Relaxed structures: amorphous Al67Si18Bi15 oxide

A learned potential made each cell by melting and quenching, and DFT then relaxed it at 0 K.

A cell of the glass, with its volume free (Al26Bi6O62Si7), relaxed in r2SCAN+rVV10:
101
Lattice="10.7768 0 0 0 10.7768 0 0 0 10.7768" pbc="T T T"
Al 9.971 8.028 0.222
O 2.52 8.305 0.219
O 7.578 0.59 0.278
Al 5.889 5.219 0.267
O 10.241 6.194 0.291
O 1.162 1.964 0.379
O 5.929 3.449 0.667
Al 6.778 7.88 0.723
O 9.777 9.883 0.668
Si 10.58 2.721 0.774
O 3.324 2.996 1.134
O 5.063 8.329 1.307
O 6.808 6.157 1.417
O 9.761 1.607 1.642
Si 4.797 2.895 1.751
O 0.096 3.989 1.786
O 0.144 7.805 1.837
Al 1.809 8.361 1.793
Al 10.555 5.942 2.008
Al 10.486 0.007 2.133
O 5.193 1.357 2.217
Bi 7.536 1.687 2.211
O 7.599 8.37 2.235
O 1.485 10.063 2.245
O 4.992 3.818 3.042
O 1.202 5.747 3.036
Al 7.437 6.745 3.037
Al 4.736 7.999 3.015
O 9.036 5.793 3.074
O 2.946 7.773 3.068
Bi 1.833 3.645 3.22
O 0.775 1.195 3.485
O 9.549 10.246 3.477
O 6.988 0.046 3.551
Al 8.076 9.387 3.577
Al 5.162 0.304 3.735
O 5.677 6.605 3.681
Si 1.805 10.721 3.73
O 3.282 0.495 4.058
O 8.273 3.139 4.204
Al 2.271 6.528 4.167
O 5.034 9.301 4.201
Al 9.323 4.529 4.277
Al 5.007 5.033 4.299
O 0.062 3.676 4.447
O 3.271 5.163 4.513
O 7.973 7.876 4.622
O 1.295 9.802 4.921
O 5.21 1.348 5.182
Bi 10.575 1.718 5.439
O 6.042 4.515 5.584
O 1.436 6.996 5.601
Al 3.545 1.288 5.829
O 1.9 2.095 5.798
Bi 6.885 2.684 5.907
O 9.294 5.523 5.862
Al 8.642 7.259 6.137
Al 0.844 8.609 6.06
O 4.067 7.275 6.26
Bi 5.266 8.862 6.472
O 9.923 8.417 6.604
O 3.792 2.661 7.042
O 0.197 3.583 6.965
O 3.687 10.666 7.003
Al 2.577 6.823 7.135
Al 2.003 3.352 7.202
Si 9.765 4.62 7.216
O 0.055 0.05 7.513
O 8.479 3.68 7.541
O 7.533 7.264 7.456
O 1.788 8.475 7.502
O 2.515 5.048 7.585
Al 9.962 9.389 8.122
O 6.108 2.651 8.161
O 10.143 5.641 8.389
Si 4.553 2.543 8.465
O 1.731 2.346 8.704
Si 3.549 10.586 8.664
Al 0.703 0.921 8.93
O 2.948 7.024 8.971
O 8.527 9.916 8.965
Al 7.395 6.906 9.141
O 4.215 9.206 9.094
O 4.235 1.153 9.264
Al 1.864 8.553 9.296
O 2.024 10.474 9.284
O 3.905 3.659 9.434
Al 3.137 5.323 9.4
Bi 7.748 3.122 9.521
O 0.07 8.492 9.466
O 7.042 5.177 9.635
O 9.931 1.114 9.779
Al 0.001 5.068 9.913
O 5.957 7.568 9.894
O 1.682 4.638 10.188
O 9.889 3.591 10.334
Si 8.881 10.756 10.308
Al 2.401 2.955 10.366
Al 4.235 7.776 10.413
O 8.295 7.742 10.472
O 4.269 5.872 10.738

A cell of the glass, with its volume free (Al26Bi6O62Si7), relaxed in r2SCAN+rVV10:
101
Lattice="10.6459 0 0 0 10.6459 0 0 0 10.6459" pbc="T T T"
Bi 8.624 7.927 0.247
O 8.425 4.522 0.257
O 5.82 0.278 0.351
O 2.744 9.77 0.414
O 6.078 3.102 0.501
Al 5.205 7.215 0.538
O 6.075 5.741 0.891
Al 2.227 8.051 0.856
O 10.167 1.589 0.98
O 3.663 1.534 1.207
Al 0.361 3.161 1.205
O 1.168 6.435 1.162
O 6.239 8.437 1.211
O 3.659 7.11 1.4
Al 2.714 5.333 1.638
Si 2.945 0.114 1.698
Si 8.749 4.884 1.83
O 9.268 6.42 1.839
Al 5.747 9.968 1.826
O 1.855 3.611 1.877
O 9.926 8.851 2.001
O 4.16 4.359 2.106
O 9.802 3.751 2.347
Al 3.343 2.84 2.374
Al 0.15 7.285 2.419
O 1.581 0.417 2.483
Bi 8.274 1.827 2.492
Al 5.757 4.918 2.615
O 1.619 8.426 2.57
O 4.132 10.035 2.574
O 7.496 4.593 2.735
Al 0.235 10.025 3.058
O 6.719 10.548 3.177
O 2.424 5.781 3.429
O 9.679 0.704 3.628
O 5.425 6.239 3.844
Bi 3.604 7.816 3.829
O 5.724 3.521 3.943
O 3.406 2.178 3.973
O 0.076 6.636 4.14
O 8.096 2.46 4.566
Si 6.54 10.038 4.748
Si 1.506 5.987 4.771
O 0.096 9.267 4.763
O 5.896 8.542 4.927
Si 6.931 3.545 5.014
Al 3.691 0.864 5.09
Al 6.522 6.802 5.151
Al 9.835 7.833 5.223
O 8.195 7.358 5.327
Al 9.023 0.98 5.393
O 7.375 5.051 5.422
O 2.644 10.179 5.383
O 5.314 0.231 5.479
O 7.926 10.271 5.486
Bi 3.969 3.853 5.556
O 1.292 4.638 5.631
O 2.35 7.126 5.557
Al 1.061 10.018 6.095
O 10.639 0.818 6.286
O 6.137 3.059 6.388
O 3.616 1.946 6.486
O 10.276 7.325 6.833
O 8.554 1.893 6.94
O 5.777 6.76 6.921
Bi 8.615 5.892 7.212
Bi 4.704 9.308 7.291
Al 1.306 4.352 7.415
Al 10.272 2.113 7.517
O 3.126 4.336 7.598
O 10.098 4.036 7.713
O 1.233 9.175 7.65
Al 7.117 2.52 7.752
O 1.347 2.509 7.894
Al 2.973 1.831 8.105
O 1.266 5.862 8.333
Al 0.695 7.549 8.251
O 6.47 9.506 8.34
O 3.237 0.097 8.511
Si 5.818 6.545 8.531
O 7.675 3.885 8.746
O 6.261 1.529 8.899
O 5.367 5.011 9.035
O 7.348 6.627 9.104
O 9.617 2.014 9.226
Al 3.72 4.383 9.228
Al 1.945 9.754 9.291
O 3.834 2.619 9.443
Al 9.355 3.811 9.442
O 4.853 7.498 9.428
Al 6.856 0.02 9.555
O 10.131 6.949 9.617
O 1.8 7.997 9.753
O 0.498 10.596 9.785
Al 1.013 5.775 10.102
Si 9.884 0.765 10.24
Al 6.685 4.503 10.299
O 8.5 10.523 10.268
O 0.21 4.155 10.377
O 2.745 5.152 10.438
Al 5.102 1.865 10.47

A cell of the glass, with its volume free (Al26Bi6O62Si7), relaxed in r2SCAN+rVV10:
101
Lattice="10.7985 0 0 0 10.7985 0 0 0 10.7985" pbc="T T T"
O 9.364 7.702 0.358
Al 4.393 9.852 0.407
Al 3.518 2.26 0.682
Al 8.254 2.713 0.728
O 3.135 5.551 0.704
Al 7.411 10.729 0.66
Al 1.642 0.536 0.804
Al 0.152 3.353 0.787
Al 2.572 7.26 0.829
O 4.087 8.147 0.862
O 3.466 0.466 0.967
O 1.699 2.312 1.022
O 5.996 9.719 1.08
Al 5.869 7.83 1.243
O 9.894 1.971 1.39
O 7.2 1.473 1.597
O 8.741 10.127 1.717
O 4.49 3.198 1.752
O 5.634 6.027 1.774
Al 4.267 4.917 1.948
Al 8.856 8.386 1.865
O 0.648 10.445 1.968
O 8.007 3.907 2.136
O 10.618 4.588 2.13
O 1.64 7.603 2.246
Al 9.858 0.53 2.317
O 7.294 7.769 2.406
Si 9.257 4.456 2.999
Al 0.807 8.963 2.958
Al 6.784 6.149 3.224
O 9.969 8.271 3.279
Bi 6.152 2.527 3.4
O 3.442 5.081 3.503
O 4.19 9.136 3.512
O 8.605 5.891 3.605
O 9.779 0.847 3.986
O 5.959 4.705 4.005
Bi 1.459 5.879 3.996
O 9.645 3.559 4.282
O 5.801 7.099 4.426
O 1.632 9.292 4.432
Al 9.273 7.271 4.599
Al 4.585 5.84 4.696
Si 3.121 8.746 4.686
Si 9.384 2.078 4.931
O 3.103 7.107 4.919
Bi 5.878 9.236 4.931
O 7.747 2.032 5.164
O 5.227 1.568 5.33
O 10.457 6.558 5.582
O 8.114 8.01 5.652
Bi 2.894 1.004 5.926
O 3.878 9.501 5.956
O 1.519 4.975 6.054
O 10.223 2.024 6.269
O 4.463 5.228 6.362
Al 6.591 1.771 6.506
O 7.285 5.717 6.819
Al 0.103 5.585 6.945
Al 2.908 4.636 6.998
Si 7.39 7.327 6.959
O 5.911 8.061 6.993
O 1.407 0.127 7.158
O 2.97 2.943 7.21
O 6.518 0.141 7.378
Al 5.885 4.831 7.371
O 2.109 8.016 7.58
O 3.866 0.773 7.738
O 5.727 3.053 7.683
O 7.997 2.249 7.842
Al 9.761 2.529 7.848
O 10.188 4.25 7.897
O 8.229 7.851 8.271
Bi 4.067 7.528 8.39
Bi 8.544 10.464 8.399
Al 4.108 2.381 8.468
O 2.809 5.453 8.523
O 0.059 6.554 8.486
Al 5.168 10.768 8.484
Si 0.808 0.016 8.609
Si 1 7.891 8.746
O 0.086 9.284 8.748
O 10.398 1.132 8.797
O 5.568 5.465 8.947
Al 6.846 2.321 9.256
O 4.575 9.506 9.471
O 5.322 1.409 9.574
Al 10.062 5.011 9.552
O 8.494 5.881 9.742
O 1.685 0.111 9.947
O 3.41 3.143 9.94
Al 2.532 4.699 10.042
Si 8.212 7.649 9.969
O 7.879 1.057 10.083
Al 6.823 5.367 10.148
O 1.821 7.699 10.139
O 7.857 9.377 10.098
O 9.509 3.524 10.433
O 6.935 3.619 10.45
O 0.843 4.6 10.395
O 6.693 7.183 10.567

A cell of the glass, with its volume free (Al26Bi6O62Si7), relaxed in r2SCAN+rVV10:
101
Lattice="10.7052 0 0 0 10.7052 0 0 0 10.7052" pbc="T T T"
O 7.692 9.703 0.127
Al 3.53 0.724 0.17
Al 0.178 0.973 0.174
O 3.081 4.51 0.196
O 1.857 0.118 0.425
O 0.232 4.621 0.522
O 5.763 7.898 0.581
Al 1.698 9.173 1.029
O 6.621 2.746 1.075
Si 6.894 8.883 1.273
Al 1.763 4.327 1.353
Bi 4.038 6.578 1.379
Bi 10.462 6.833 1.563
O 3.305 8.772 1.702
O 3.95 0.926 1.913
O 10.41 0.947 1.915
O 6.655 5.289 1.975
O 7.911 7.963 2.149
O 1.94 2.805 2.229
Si 6.26 3.7 2.288
O 0.435 9.057 2.302
O 6.103 9.808 2.328
Al 4.384 10.011 2.425
O 1.879 5.702 2.513
O 4.619 3.673 2.584
Al 0.385 2.233 2.944
Al 3.525 2.33 2.899
Al 7.598 6.447 2.998
Al 10.47 10.407 3.228
O 9.249 6.026 3.35
O 10.402 3.635 3.493
O 6.905 3.368 3.729
O 3.864 6.829 3.844
O 0.719 0.949 4.131
O 4.066 9.839 4.127
O 6.522 6.92 4.248
Al 2.206 6.046 4.314
O 9.139 10.25 4.389
O 3.271 1.893 4.585
Al 9.936 4.886 4.562
Bi 5.2 5.193 4.733
Bi 6.827 9.244 4.739
O 5.877 0.882 4.815
Al 3.629 8.304 4.852
Al 6.851 2.319 5.136
O 1.999 7.739 5.126
Al 4.241 0.548 5.389
O 3.109 4.923 5.433
O 0.755 5.518 5.357
Al 1.711 1.433 5.481
O 8.497 1.927 5.499
Si 8.948 0.433 5.817
O 8.873 4.66 5.875
O 4.902 8.404 6.049
O 2.538 10.659 6.001
O 9.983 7.688 6.08
O 5.872 3.232 6.369
O 1.276 2.832 6.487
Al 0.936 7.414 6.494
O 7.441 7.755 6.524
O 7.653 10.409 6.519
Al 1.907 4.66 6.722
O 10.257 0.358 6.751
O 5.462 5.719 6.935
Al 5.839 7.429 7.127
Si 8.885 7.691 7.22
O 4.534 0.527 7.255
Al 8.987 4.626 7.546
Si 5.887 4.249 7.618
O 1.751 6.299 7.675
Al 2.957 10.425 7.699
O 1.065 8.694 7.806
Al 0.108 10.138 8.133
O 7.36 4.44 8.213
O 8.962 6.335 8.168
O 1.563 0.678 8.329
Al 1.165 2.473 8.282
O 2.444 3.796 8.343
O 9.121 8.941 8.261
Bi 6.334 0.093 8.458
O 10.257 3.723 8.488
O 3.393 8.932 8.518
O 6.023 7.922 8.761
O 4.94 4.198 8.939
O 6.945 1.96 9.041
Al 2.132 7.639 8.985
Si 3.535 3.673 9.571
Al 4.676 8.499 9.773
O 3.686 2.133 9.942
Bi 7.461 6.117 9.928
O 10.289 10.338 9.876
O 3.599 7.076 10.033
Al 9.089 9.059 10.014
O 0.859 2.484 10.099
Si 10.145 3.554 10.197
O 4.692 10.23 10.314
Al 7.681 2.647 10.439
O 8.587 4.287 10.411
O 9.355 2.101 10.623
O 9.124 7.384 10.583
O 1.22 7.945 10.573

A cell of the glass, with its volume free (Al27Bi5O62Si7), relaxed in r2SCAN+rVV10:
101
Lattice="10.7375 0 0 0 10.7375 0 0 0 10.7375" pbc="T T T"
O 8.326 2.115 0.048
Al 8.342 9.437 0.011
Al 0.081 0.372 0.177
Al 1.609 7.844 0.241
O 8.249 7.732 0.411
O 6.575 9.923 0.427
O 1.784 0.735 0.564
O 9.33 4.401 0.796
O 3.142 2.728 0.876
O 5.761 3.302 0.949
O 9.389 10.46 0.977
O 0.664 6.693 1.118
Al 0.2 4.987 1.195
O 10.509 1.917 1.329
Al 4.278 4.075 1.263
O 3.025 7.959 1.253
Al 8.711 1.317 1.676
Al 1.527 2.219 1.701
Si 7.944 7.382 1.925
O 4.636 5.702 2.059
O 1.412 3.966 2.179
Al 6.329 9.983 2.225
O 7.398 5.866 2.286
O 6.575 8.176 2.465
O 7.533 0.37 2.643
O 8.277 2.772 2.619
Al 8.658 4.503 2.555
Al 3.347 6.835 2.559
Bi 2.657 10.104 2.603
O 10.185 5.358 2.892
O 9.168 7.837 2.902
O 4.8 10.477 2.857
Al 0.172 6.97 3.15
O 2.032 1.499 3.242
O 1.067 8.54 3.343
Al 5.918 6.552 3.387
O 1.974 6.075 3.479
Si 1.936 4.446 3.63
O 3.517 3.97 3.668
O 4.379 7.44 3.866
Al 7.44 2.604 4.142
O 5.635 2.664 4.434
O 8.067 4.273 4.451
O 5.592 5.242 4.747
O 7.284 6.984 4.726
Al 8.81 7.818 4.679
O 0.12 0.629 4.817
O 1.175 3.685 4.832
O 3.069 9.66 4.791
Al 1.407 1.818 4.931
Si 4.656 3.903 4.859
O 10.391 7.062 4.989
Bi 4.84 0.434 5.125
O 7.909 1.38 5.205
Al 3.843 8.159 5.371
Al 9.249 0.385 5.462
Al 7.255 5.405 5.476
Bi 0.815 8.964 5.473
O 9.042 9.333 5.48
O 2.924 1.451 5.795
O 3.994 3.863 6.321
O 2.593 7.401 6.337
O 5.173 8.798 6.263
Bi 0.184 4.437 6.93
O 0.803 2.412 6.97
O 7.034 10.42 7.033
O 7.751 5.217 7.104
O 9.665 0.26 7.166
O 5.048 1.462 7.182
Al 3.568 2.377 7.176
O 7.568 8.03 7.448
Si 6.303 9.001 7.397
O 7.728 2.603 7.559
Al 8.885 9.343 7.563
Al 6.706 1.263 7.659
O 10.485 8.415 7.84
Al 0.25 1.033 7.944
Al 2.822 6.651 7.896
O 1.95 5.086 8.139
Si 7.951 4.045 8.169
O 4.525 6.481 8.199
O 1.448 10.426 8.177
O 9.49 4.024 8.756
Si 0.907 9.021 8.773
O 5.552 9.298 8.841
O 2.998 2.506 8.914
O 1.997 7.755 9.134
O 8.579 9.872 9.175
O 6.795 4.179 9.363
O 6.265 1.196 9.45
O 10.624 1.53 9.559
Al 2.366 4.09 9.601
Bi 5.536 6.046 9.903
Si 5.633 10.479 9.948
Al 3.126 1.432 10.39
Al 9.891 3.047 10.408
O 3.724 4.934 10.434
O 0.627 9.28 10.401
O 4.176 0.089 10.473
Al 6.749 2.693 10.456
O 0.851 4.002 10.468

A cell of the glass, with its volume free (Al26Bi6O62Si7), relaxed in r2SCAN+rVV10:
101
Lattice="10.7239 0 0 0 10.7239 0 0 0 10.7239" pbc="T T T"
Si 6.049 8.913 0.296
O 3.891 1.011 0.466
O 6.146 7.302 0.587
O 9.853 0.178 0.889
Al 10.354 4.036 0.928
Si 2.414 4.457 0.891
Al 8.74 1.453 1.018
O 3.789 3.586 1.002
O 7.327 4.936 1.039
O 0.287 8.637 1.196
O 1.236 3.427 1.373
O 2.668 5.858 1.613
Al 9.87 7.23 1.59
O 6.379 9.788 1.614
O 1.62 0.257 1.7
Si 6.952 6.407 1.707
O 10.385 5.496 1.794
Si 0.239 10.145 1.827
O 9.42 2.863 1.857
Al 3.258 0.511 2.295
O 7.568 1.221 2.338
O 8.194 7.236 2.293
Si 6.409 0.147 2.808
O 5.106 1.165 2.935
O 6.002 6.124 3.009
Bi 7.684 3.495 3.232
O 3.643 9.755 3.175
O 10.594 7.234 3.313
O 10.528 10.041 3.381
Bi 3.834 5.74 3.519
O 2.818 1.768 3.569
Bi 0.752 2.405 3.597
Al 0.065 5.534 3.648
O 1.561 4.424 3.98
O 9.548 4.268 4.059
O 6.556 10.098 4.217
Al 4.38 2.068 4.318
Al 0.184 8.596 4.289
O 4.797 3.783 4.429
Si 3.344 9.088 4.601
O 1.857 8.522 4.75
O 4.395 7.781 4.802
Bi 6.64 8.009 4.831
O 7.97 2.664 5.181
O 0.243 5.835 5.521
O 9.682 8.291 5.628
Al 9.298 3.794 5.831
O 3.153 5.611 5.772
O 4.729 1.487 5.932
O 0.391 3.103 5.937
Al 1.549 4.669 5.932
O 10.228 0.543 6.011
O 3.702 9.924 5.954
Al 4.741 4.34 6.147
O 8.406 5.419 6.196
O 5.619 6.029 6.279
Al 9.715 6.648 6.415
O 6.167 9.026 6.726
Al 9.994 9.723 6.695
Al 5.393 10.659 6.677
Al 7.276 2.322 6.805
Al 4.054 6.802 6.774
O 3.334 3.428 6.852
Al 0.498 1.559 6.996
O 6.183 3.742 7.048
O 2.13 0.898 7.1
O 6.86 0.738 7.253
Al 3.622 1.752 7.425
Al 6.979 5.418 7.351
O 0.807 9.202 7.374
O 8.799 3.085 7.463
Al 2.494 9.776 7.467
O 1.394 4.786 7.726
O 3.415 8.122 7.733
O 8.948 9.4 8.016
O 9.937 6.364 8.138
O 7.391 7.144 8.056
Al 7.293 8.944 8.115
O 4.35 0.257 8.249
O 4.03 5.664 8.299
Al 2.935 4.266 8.463
O 0.13 1.771 8.677
Al 9.596 2.848 9.005
O 7.534 4.95 9.077
Al 0.553 5.566 9.057
O 3.582 2.685 9.166
Al 8.527 6.456 9.239
O 2.281 9.773 9.37
O 1.178 7.141 9.587
Bi 0.061 9.046 9.564
O 6.859 9.369 9.739
Bi 3.289 7.273 9.775
O 10.21 4.325 9.905
Al 3.749 10.511 9.869
O 2.138 4.791 10.039
O 8.396 2.451 10.282
Al 7.192 3.832 10.372
O 5.866 2.757 10.475
Si 4.319 2.513 10.636
O 9.257 7.213 10.585
O 4.479 9.176 10.702
